Relaxed point defects in SnLi3ZnSiCuHgS8 (P1)

Each is one defect in a periodic cell, named by the atoms that it adds and removes. Nearby atoms may have rearranged, and its site needn't be the most stable one. Unless it was free, the lattice is the bulk crystal's, which may come from another functional.

One S vacancy (Cu4Hg4Li12S31Si4Sn4Zn4, charge +2), loosely relaxed in r2SCAN:
63
Lattice="7.9245 6.569 6.2833 -7.9721 6.6058 6.303 -7.9405 -6.6153 6.3521" pbc="T T T"
S 2.2 2.208 2.344
S -2.206 1.954 2.399
Li 0.035 1.125 3.155
S -4.018 1.179 5.269
S -5.949 -2.277 5.488
S -5.932 4.336 5.471
S 1.949 4.298 5.466
S 0.072 1.117 5.604
S -2.058 4.412 5.703
Zn -5.861 -4.45 6.33
Li -4.037 -0.993 6.262
Li -2.036 2.09 6.28
Zn 2.025 2.135 6.33
Zn -5.843 2.154 6.321
Sn -7.922 5.447 6.337
Sn -0.003 5.441 6.334
Li -4.01 5.675 6.256
Li 3.652 5.696 6.288
Sn -7.879 -1.128 6.366
S -4.264 -0.886 8.748
S -2.198 1.904 8.715
S -10.184 1.979 8.724
S -5.733 2.19 8.701
S 2.168 2.191 8.685
S 0.124 5.364 8.738
S -4.203 5.719 8.691
S 3.767 5.7 8.687
S -2.216 8.484 8.727
S 2.189 8.791 8.653
S -7.828 -1.21 8.771
S -7.78 5.367 8.772
Si -4.1 7.732 9.431
Si 3.891 7.731 9.419
Cu -5.971 -2.263 9.541
Hg -10.087 -2.199 9.485
Li -7.908 1.107 9.494
Si -4.024 1.142 9.465
Li 0.052 1.075 9.515
Hg -10.096 4.424 9.509
Cu -5.903 4.371 9.516
Hg -2.123 4.371 9.459
Cu 2.045 4.381 9.491
Li 0.088 7.677 9.472
S -11.974 1.228 11.595
S -3.988 1.182 11.603
S -4.082 7.826 11.565
S -5.953 4.289 11.795
S -7.853 1.1 11.93
S 0.089 7.738 11.913
S 0.08 1.097 11.951
S -2.029 4.436 12.021
S -9.944 4.404 12.083
Li -4.048 5.614 12.546
Li -9.946 2.043 12.605
Zn -5.884 2.102 12.641
Li -2.004 2.12 12.617
Li -2.065 8.404 12.63
Sn -7.868 5.463 12.666
S -4.217 5.728 14.993
S -7.83 5.315 15.103
Hg -10.19 4.353 15.242
Si -4.1 7.738 15.746
Cu -5.876 4.382 15.865

One S vacancy (Cu4Hg4Li12S31Si4Sn4Zn4), loosely relaxed in r2SCAN:
63
Lattice="7.9245 6.569 6.2833 -7.9721 6.6058 6.303 -7.9405 -6.6153 6.3521" pbc="T T T"
S 2.18 2.209 2.346
S -2.2 1.95 2.408
Li 0.071 0.936 3.033
S -4.036 1.131 5.255
S -5.924 4.345 5.441
S -5.928 -2.285 5.517
S 0.052 1.082 5.521
S 1.941 4.297 5.458
S -2.052 4.423 5.702
Li -2.041 2.077 6.248
Li -4.071 5.67 6.246
Li 3.685 5.699 6.243
Zn -5.914 -4.513 6.31
Zn 1.976 2.115 6.311
Zn -5.846 2.183 6.273
Sn 0.007 5.446 6.347
Sn -7.862 -1.127 6.363
Li -3.99 -1.05 6.409
S -7.875 5.216 8.466
S 3.755 5.688 8.649
S 2.192 8.78 8.63
S -2.21 1.95 8.711
S -10.18 1.99 8.692
S -5.713 2.131 8.662
S 2.185 2.186 8.668
S 0.118 5.372 8.75
S -4.207 5.794 8.697
S -7.764 -1.191 8.769
S -3.992 -0.981 8.927
S -2.252 8.732 8.862
Cu -5.966 4.355 9.432
Hg -2.18 4.423 9.438
Li 0.022 7.711 9.43
Si 3.888 7.7 9.395
Hg -10.039 -2.177 9.468
Cu -5.878 -2.23 9.508
Li -7.912 1.134 9.489
Si -4.008 1.095 9.472
Li 0.058 1.092 9.459
Cu 2.026 4.355 9.515
Hg -10.048 4.472 9.497
Si -4.075 7.802 9.45
S -11.968 1.24 11.58
S -4.007 1.23 11.615
S -4.106 7.813 11.595
S -5.978 4.312 11.717
S 0.057 1.038 11.883
S 0.075 7.734 11.885
S -7.897 1.118 11.956
S -9.968 4.399 12.015
S -2.01 4.426 12.022
Sn -0.196 11.861 12.283
Li -1.978 2.098 12.609
Zn -5.91 2.154 12.613
Li -4.064 5.585 12.56
Li -2.075 8.488 12.588
Li -9.988 2.122 12.73
Sn -7.911 5.432 12.657
S -7.792 5.376 15.036
S -4.184 5.712 15
Si -4.071 7.724 15.72
Cu -5.919 4.33 15.805
Hg -9.896 4.491 16.508

One S vacancy (Cu4Hg4Li12S31Si4Sn4Zn4, charge -2), loosely relaxed in r2SCAN:
63
Lattice="7.9245 6.569 6.2833 -7.9721 6.6058 6.303 -7.9405 -6.6153 6.3521" pbc="T T T"
S 2.233 2.193 2.329
S -2.204 1.984 2.37
Li 0.083 1.123 3.187
S -4.014 1.124 5.218
S 1.957 4.305 5.44
S -5.954 -2.297 5.471
S -5.74 4.386 5.498
S 0.062 1.075 5.659
S -2.008 4.428 5.671
Li -4.005 -1.05 6.246
Li 3.866 5.587 6.159
Zn -5.945 -4.538 6.289
Sn -7.851 -1.097 6.345
Li -2.049 2.087 6.271
Zn 2.042 2.108 6.273
Zn -5.797 2.242 6.268
Sn 0.04 5.452 6.319
Li -3.964 5.713 6.276
S -4.244 -0.807 8.599
S -10.191 2.027 8.612
S 2.165 2.184 8.648
S 3.813 5.682 8.624
S 2.198 8.788 8.637
S -2.238 1.939 8.701
S -5.771 2.287 8.67
S 0.152 5.387 8.721
S -4.227 5.692 8.708
S -2.224 8.515 8.714
S -7.801 -1.227 8.756
S -7.743 5.498 8.75
Hg -10.112 -2.138 9.417
Li -7.901 1.133 9.414
Si -4.109 1.122 9.372
Hg -2.148 4.397 9.385
Si -4.024 7.713 9.387
Li 0.004 7.736 9.445
Si 3.898 7.697 9.361
Cu -5.84 -2.231 9.494
Li 0.03 0.913 9.523
Cu 2.062 4.364 9.467
Hg -9.875 4.503 9.498
Cu -5.96 4.408 9.59
Hg -2.715 10.859 10.569
S -4.041 1.175 11.54
S -11.945 1.279 11.542
S -4.077 7.735 11.552
S 0.085 0.956 11.924
S -7.864 1.11 11.896
S -5.953 4.319 11.854
S 0.088 7.775 11.911
S -9.95 4.382 12.029
S -1.976 4.409 11.992
Li -2.089 8.838 12.419
Li -1.956 2.036 12.525
Sn -0.13 11.712 12.523
Zn -5.876 2.127 12.622
Li -4.01 5.569 12.565
Li -9.959 2.098 12.681
Sn -7.92 5.401 12.808
S -4.237 5.749 14.989
S -7.959 5.201 15.153
Si -4.067 7.769 15.689
Cu -5.976 4.375 15.878

One S vacancy (Cu4Hg4Li12S31Si4Sn4Zn4, charge -1, atomic moments summing to 0.7 μB), loosely relaxed in r2SCAN:
63
Lattice="7.9245 6.569 6.2833 -7.9721 6.6058 6.303 -7.9405 -6.6153 6.3521" pbc="T T T"
S 2.201 2.194 2.333
S -2.206 1.969 2.385
Li 0.07 1.063 3.133
S -4.027 1.131 5.235
S 1.971 4.299 5.442
S -5.938 -2.283 5.491
S -5.882 4.364 5.487
S 0.057 1.079 5.605
S -2.02 4.424 5.684
Li 3.866 5.595 6.148
Li -4.034 5.678 6.249
Zn -5.923 -4.515 6.297
Sn -7.867 -1.115 6.346
Li -3.998 -1.04 6.34
Li -2.046 2.083 6.265
Zn 2.013 2.114 6.294
Zn -5.832 2.204 6.271
Sn 0.04 5.449 6.323
S -10.191 2.014 8.637
S 3.789 5.687 8.618
S 2.191 8.785 8.639
S -2.227 1.938 8.707
S -5.747 2.205 8.667
S 2.169 2.184 8.661
S -7.786 5.388 8.689
S 0.137 5.377 8.723
S -4.223 5.731 8.698
S -7.79 -1.209 8.756
S -4.118 -0.906 8.767
S -2.243 8.603 8.762
Hg -10.084 -2.157 9.441
Li -7.915 1.133 9.449
Si -4.063 1.098 9.42
Hg -2.161 4.403 9.399
Si -4.05 7.75 9.404
Li 0.001 7.717 9.429
Si 3.89 7.698 9.374
Cu -5.874 -2.234 9.494
Li 0.042 0.988 9.489
Cu -5.948 4.366 9.532
Cu 2.046 4.363 9.486
Hg -9.972 4.494 9.51
S -4.026 1.187 11.576
S -11.958 1.254 11.554
S -4.086 7.791 11.561
S -5.957 4.314 11.809
S 0.067 1.016 11.906
S -7.874 1.112 11.92
S 0.074 7.754 11.89
S -9.966 4.388 12.034
S -2.005 4.419 11.997
Li -2.078 8.701 12.474
Sn -0.173 11.835 12.484
Zn -5.886 2.133 12.625
Li -1.98 2.074 12.561
Li -4.034 5.597 12.566
Li -9.976 2.1 12.692
Sn -7.916 5.413 12.743
S -4.221 5.727 14.999
S -7.899 5.273 15.109
Si -4.072 7.747 15.697
Cu -5.956 4.353 15.853
Hg -10.185 4.372 16.721

One S vacancy (Cu4Hg4Li12S31Si4Sn4Zn4, charge +1, atomic moments summing to 0.8 μB), loosely relaxed in r2SCAN:
63
Lattice="7.9245 6.569 6.2833 -7.9721 6.6058 6.303 -7.9405 -6.6153 6.3521" pbc="T T T"
S 2.205 2.208 2.345
S -2.209 1.96 2.404
Li 0.053 1.06 3.11
S -4.018 1.175 5.274
S -5.955 -2.3 5.518
S 1.978 4.31 5.48
S -5.957 4.377 5.526
S 0.087 1.118 5.585
S -2.044 4.434 5.713
Zn -5.942 -4.529 6.309
Li -4.038 -1.006 6.259
Li -2.027 2.098 6.27
Zn 2.033 2.136 6.33
Zn -5.839 2.216 6.292
Sn 0.025 5.449 6.337
Li -4.063 5.672 6.251
Li 3.747 5.67 6.292
Sn -7.874 -1.128 6.374
S -2.206 1.914 8.714
S -10.193 1.99 8.715
S -5.729 2.194 8.692
S 2.163 2.186 8.688
S -7.795 5.362 8.684
S 0.13 5.367 8.745
S -4.201 5.734 8.706
S 3.778 5.684 8.705
S -2.209 8.5 8.736
S 2.197 8.789 8.659
S -7.833 -1.212 8.784
S -4.255 -0.885 8.753
Si -4.095 7.75 9.44
Si 3.896 7.715 9.423
Cu -5.974 -2.268 9.549
Hg -10.107 -2.196 9.485
Li -7.908 1.119 9.48
Si -4.032 1.143 9.467
Cu -5.922 4.392 9.498
Hg -2.132 4.383 9.468
Cu 2.037 4.372 9.512
Hg -9.993 4.46 9.505
Li 0.096 7.683 9.488
Li 0.044 1.074 9.567
S -11.978 1.246 11.594
S -3.985 1.181 11.605
S -4.054 7.848 11.577
S -5.929 4.303 11.8
S -7.843 1.112 11.931
S 0.091 7.736 11.924
S 0.056 0.997 11.962
S -2.021 4.424 12.029
S -9.93 4.407 12.097
Sn -0.323 11.794 12.456
Li -9.949 2.052 12.607
Zn -5.868 2.118 12.644
Li -1.96 2.09 12.599
Li -4.027 5.63 12.561
Li -2.033 8.565 12.604
Sn -7.853 5.465 12.657
S -4.232 5.73 15.001
S -7.811 5.333 15.086
Hg -10.159 4.383 15.288
Si -4.094 7.742 15.747
Cu -5.887 4.367 15.903

One S vacancy (Cu4Hg4Li12S31Si4Sn4Zn4), relaxed in HSE06:
63
Lattice="7.9245 6.569 6.2833 -7.9721 6.6058 6.303 -7.9405 -6.6153 6.3521" pbc="T T T"
S -2.202 1.971 2.408
S 2.182 2.178 2.355
Li 0.064 0.935 3.036
S -4.023 1.127 5.246
S -5.932 -2.268 5.545
S 0.043 1.071 5.521
S 1.93 4.312 5.48
S -5.932 4.355 5.466
S -2.043 4.419 5.694
Li -4.06 5.668 6.244
Zn -5.908 -4.516 6.309
Li -2.04 2.079 6.25
Zn 1.979 2.112 6.311
Zn -5.85 2.173 6.273
Sn 0.001 5.451 6.344
Li 3.664 5.714 6.252
Sn -7.87 -1.131 6.363
Li -3.981 -1.044 6.42
S -7.913 5.247 8.422
S 3.782 5.703 8.647
S 2.188 8.756 8.638
S -10.185 1.996 8.7
S -2.212 1.97 8.715
S -5.714 2.105 8.668
S 2.184 2.16 8.679
S 0.092 5.394 8.733
S -4.168 5.803 8.693
S -7.791 -1.181 8.756
S -3.949 -0.965 8.937
S -2.252 8.758 8.876
Cu -5.978 4.363 9.413
Hg -2.169 4.42 9.448
Li 0.012 7.708 9.433
Si 3.895 7.705 9.39
Si -4.061 7.8 9.447
Hg -10.035 -2.181 9.48
Cu -5.87 -2.228 9.498
Li -7.916 1.122 9.492
Si -4 1.099 9.471
Li 0.053 1.078 9.459
Cu 2.021 4.358 9.511
Hg -10.052 4.461 9.5
S -11.955 1.231 11.572
S -3.996 1.223 11.61
S -4.093 7.811 11.587
S -5.99 4.322 11.736
S 0.046 1.034 11.878
S 0.06 7.714 11.882
S -7.915 1.11 11.952
S -9.969 4.396 12.014
S -2.007 4.422 12.017
Sn -0.194 11.867 12.263
Zn -5.913 2.149 12.612
Li -1.981 2.099 12.608
Li -4.063 5.585 12.554
Li -2.076 8.45 12.606
Li -9.992 2.125 12.738
Sn -7.918 5.433 12.662
S -7.812 5.384 15.032
S -4.149 5.718 14.992
Si -4.067 7.719 15.718
Cu -5.909 4.334 15.802
Hg -9.886 4.486 16.496

One S vacancy (Cu4Hg4Li12S31Si4Sn4Zn4, charge -1, atomic moments summing to 0.7 μB), relaxed in HSE06:
63
Lattice="7.9245 6.569 6.2833 -7.9721 6.6058 6.303 -7.9405 -6.6153 6.3521" pbc="T T T"
S 2.202 2.168 2.341
S -2.207 1.988 2.387
Li 0.066 1.052 3.135
S -4.016 1.125 5.227
S -5.945 -2.264 5.515
S 1.962 4.307 5.461
S -5.877 4.375 5.504
S 0.044 1.062 5.604
S -2.015 4.421 5.677
Li 3.844 5.61 6.155
Li -4.022 5.679 6.249
Zn -5.92 -4.513 6.299
Sn -7.874 -1.116 6.346
Li -3.991 -1.037 6.346
Li -2.046 2.082 6.265
Zn 2.012 2.103 6.29
Zn -5.834 2.199 6.269
Sn 0.034 5.45 6.321
S -10.193 2.031 8.644
S 3.822 5.699 8.616
S 2.191 8.757 8.645
S -7.816 -1.192 8.74
S -2.231 1.957 8.708
S -5.749 2.183 8.67
S 2.171 2.157 8.667
S -7.819 5.402 8.658
S 0.11 5.395 8.711
S -4.192 5.736 8.694
S -4.074 -0.892 8.769
S -2.25 8.629 8.774
Li -7.919 1.125 9.448
Si -4.058 1.103 9.418
Hg -2.155 4.404 9.411
Si -4.041 7.746 9.399
Li -0.011 7.714 9.429
Si 3.899 7.699 9.371
Hg -10.076 -2.161 9.454
Cu -5.866 -2.227 9.48
Li 0.035 0.98 9.491
Cu -5.958 4.369 9.523
Cu 2.047 4.366 9.479
Hg -9.973 4.485 9.515
S -11.948 1.25 11.549
S -4.013 1.184 11.569
S -4.072 7.786 11.551
S -5.971 4.325 11.832
S 0.059 1.014 11.903
S -7.892 1.103 11.915
S 0.063 7.736 11.886
S -9.962 4.386 12.029
S -1.998 4.416 11.992
Li -2.079 8.675 12.486
Sn -0.165 11.84 12.463
Zn -5.89 2.125 12.62
Li -1.979 2.076 12.563
Li -4.03 5.597 12.559
Li -9.98 2.105 12.701
Sn -7.922 5.412 12.755
S -4.183 5.736 14.99
S -7.927 5.286 15.111
Si -4.063 7.745 15.697
Cu -5.956 4.357 15.843
Hg -10.196 4.359 16.731

One S vacancy (Cu4Hg4Li12S31Si4Sn4Zn4, charge -2), relaxed in HSE06:
63
Lattice="7.9245 6.569 6.2833 -7.9721 6.6058 6.303 -7.9405 -6.6153 6.3521" pbc="T T T"
S 2.236 2.167 2.337
S -2.206 2.002 2.37
Li 0.081 1.117 3.185
S -4.001 1.12 5.211
S -5.96 -2.279 5.496
S 1.952 4.312 5.457
S -5.748 4.396 5.516
S 0.047 1.063 5.652
S -2.012 4.423 5.668
Li 3.853 5.597 6.163
Zn -5.945 -4.541 6.291
Sn -7.861 -1.097 6.343
Li -3.999 -1.044 6.251
Li -2.049 2.086 6.273
Zn 2.041 2.098 6.272
Zn -5.799 2.236 6.264
Sn 0.031 5.452 6.319
Li -3.965 5.711 6.27
S -4.199 -0.8 8.601
S -10.188 2.051 8.619
S 3.852 5.695 8.621
S 2.199 8.757 8.641
S -7.826 -1.203 8.738
S -2.242 1.958 8.704
S 2.173 2.156 8.657
S -5.775 2.259 8.673
S 0.122 5.403 8.709
S -7.764 5.513 8.736
S -4.198 5.697 8.7
S -2.227 8.534 8.719
Hg -10.101 -2.147 9.436
Li -7.908 1.128 9.418
Si -4.103 1.125 9.369
Hg -2.142 4.399 9.403
Si -4.014 7.709 9.381
Li -0.01 7.731 9.444
Si 3.908 7.698 9.359
Cu -5.837 -2.222 9.477
Li 0.023 0.913 9.53
Cu 2.064 4.369 9.459
Hg -9.873 4.5 9.503
Cu -5.964 4.403 9.582
Hg -2.729 10.846 10.578
S -4.027 1.17 11.53
S -11.935 1.275 11.535
S -4.066 7.727 11.541
S 0.076 0.949 11.924
S -7.884 1.099 11.892
S -5.964 4.325 11.879
S 0.074 7.763 11.903
S -9.947 4.382 12.024
S -1.973 4.405 11.989
Li -2.094 8.823 12.429
Li -1.953 2.034 12.524
Sn -0.133 11.715 12.514
Zn -5.879 2.114 12.615
Li -4.007 5.571 12.561
Li -9.967 2.104 12.687
Sn -7.922 5.406 12.809
S -4.193 5.758 14.982
S -7.978 5.227 15.15
Si -4.052 7.768 15.687
Cu -5.975 4.378 15.871

One S vacancy (Cu4Hg4Li12S31Si4Sn4Zn4, charge +2), loosely relaxed in HSE06:
63
Lattice="7.9245 6.569 6.2833 -7.9721 6.6058 6.303 -7.9405 -6.6153 6.3521" pbc="T T T"
S 2.173 2.164 2.334
S -2.206 1.973 2.417
Li 0.013 1.107 3.218
S -4.008 1.206 5.267
S -5.881 4.304 5.449
S -5.917 -2.192 5.494
S 1.964 4.297 5.482
S 0.06 1.087 5.629
S -1.994 4.372 5.666
Li -3.886 5.617 6.244
Zn -5.809 -4.339 6.31
Li -4 -0.953 6.274
Li -2.026 2.078 6.3
Zn 2.029 2.12 6.326
Sn 0.031 5.438 6.327
Li 3.62 5.725 6.273
Sn -7.889 -1.133 6.359
Zn -5.864 2.089 6.37
Sn -7.288 5.753 6.613
S 3.739 5.744 8.649
S -4.27 -0.866 8.739
S -2.217 1.927 8.729
S -10.189 1.975 8.739
S -5.749 2.179 8.719
S 2.168 2.157 8.692
S 0.078 5.389 8.721
S -4.216 5.732 8.672
S -2.239 8.51 8.711
S 2.178 8.767 8.663
S -7.859 -1.186 8.75
S -7.909 5.335 8.787
Li 0.041 1.05 9.448
Hg -2.143 4.391 9.432
Si -4.101 7.726 9.411
Si 3.892 7.745 9.419
Cu -6.014 -2.294 9.542
Hg -10.087 -2.176 9.465
Li -7.892 1.097 9.505
Si -4.035 1.14 9.467
Hg -10.322 4.355 9.535
Cu 1.994 4.355 9.472
Li 0.074 7.675 9.458
Cu -5.945 4.362 9.555
S -4.074 7.819 11.543
S -11.995 1.175 11.586
S -3.988 1.183 11.601
S -5.928 4.316 11.842
S -7.871 1.092 11.925
S 0.09 1.103 11.934
S 0.06 7.727 11.894
S -9.938 4.397 12.048
S -2.01 4.408 11.985
Li -4.022 5.61 12.544
Li -9.964 2.037 12.584
Zn -5.896 2.114 12.635
Li -2.044 2.115 12.657
Sn -7.868 5.433 12.672
Li -2.082 8.33 12.655
S -4.202 5.72 14.978
S -7.908 5.33 15.09
Hg -10.231 4.365 15.209
Si -4.103 7.704 15.732
Cu -5.92 4.349 15.774
